Relaxed point defects in SrNa3Ag2Mg2Li4Te8 (C2/m)

Each is one defect in a periodic cell, named by the atoms that it adds and removes. Nearby atoms may have rearranged, and its site needn't be the most stable one. Unless it was free, the lattice is the bulk crystal's, which may come from another functional.

One Na vacancy (Ag6Li12Mg6Na8Sr3Te24), relaxed in r2SCAN:
59
Lattice="7.801 4.6128 -7.6788 -7.9107 4.6128 -7.8229 -7.9656 23.0641 -15.5737" pbc="T T T"
Li -6.697 30.022 -28.132
Mg -5.394 27.671 -26.242
Te -10.651 27.688 -25.364
Te -6.751 25.406 -25.303
Te -2.818 27.68 -25.193
Na -4.093 25.37 -23.289
Te -5.367 23.061 -21.384
Te -1.451 20.793 -21.276
Te -1.434 25.335 -21.274
Te -9.285 25.407 -21.347
Li -6.654 20.795 -20.387
Ag -10.557 23.047 -20.409
Li -6.642 25.324 -20.362
Ag -2.746 18.45 -20.337
Mg -2.791 23.07 -20.335
Mg -5.341 18.453 -18.491
Li -9.344 20.804 -18.536
Ag -5.429 23.082 -18.49
Li -1.482 16.187 -18.438
Li -1.488 20.719 -18.445
Te -10.592 18.44 -17.632
Te -6.701 20.721 -17.551
Te -2.718 13.84 -17.548
Te -6.682 16.175 -17.547
Te -2.76 18.459 -17.44
Na -7.972 18.451 -15.578
Sr -0.113 9.243 -15.503
Na -3.999 11.556 -15.536
Na -3.992 16.129 -15.544
Na 3.779 16.121 -15.467
Sr -0.106 18.434 -15.501
Na -4.038 20.758 -15.538
Te -5.311 13.846 -13.638
Te -1.377 11.555 -13.525
Te 2.498 13.837 -13.455
Te -1.38 16.117 -13.529
Te -5.335 18.44 -13.534
Ag -2.655 9.245 -12.575
Li 1.262 11.489 -12.565
Li -6.59 11.584 -12.617
Mg -2.706 13.835 -12.622
Li -6.593 16.102 -12.63
Li -1.428 6.962 -10.695
Mg -5.314 9.229 -10.703
Ag 2.527 9.227 -10.667
Li -1.431 11.48 -10.708
Ag -5.365 13.819 -10.749
Te -6.641 6.947 -9.795
Te -6.644 11.51 -9.8
Te 1.231 6.883 -9.727
Te -2.71 9.218 -9.687
Na -4.028 6.935 -7.781
Sr -0.055 9.226 -7.751
Na -0.049 4.613 -7.746
Te -5.261 4.606 -5.884
Te -1.339 6.889 -5.778
Te 2.572 4.624 -5.692
Mg -2.679 4.612 -4.833
Li -1.367 2.269 -2.938
